Relaxed structures: Au5Sn with Ag on 4 of 20 Au sites and Ga on 1 of 4 Sn sites

The cell and atoms relaxed within their starting symmetry. The learned potential PET-MAD chose the sites of any additives.

The crystal (Ag4Au16GaSn3), relaxed in r2SCAN:
{"group": "C2", "cell": {"a": 11.42, "b": 10.285, "c": 8.759, "beta": 122.42}, "sites": [["Ag", "4c", 0.2482, 0.5876, 0.9975], ["Ag", "4c", 0.249, 0.341, 0.4997], ["Au", "4c", 0.0016, 0.4927, 0.6653], ["Au", "4c", 0.0028, 0.2455, 0.1759], ["Au", "4c", 0.0039, 0.7457, 0.1702], ["Au", "4c", 0.0045, 0.9999, 0.6688], ["Au", "4c", 0.2427, 0.0916, 0.6594], ["Au", "4c", 0.2447, 0.3336, 0.8281], ["Au", "4c", 0.2485, 0.3369, 0.1641], ["Au", "4c", 0.2499, 0.0873, 0.3343], ["Ga", "2b", 0, 0.2443, 0.5], ["Sn", "2a", 0, 0.4933, 0], ["Sn", "2a", 0, 0.9931, 0], ["Sn", "2b", 0, 0.7457, 0.5]]}
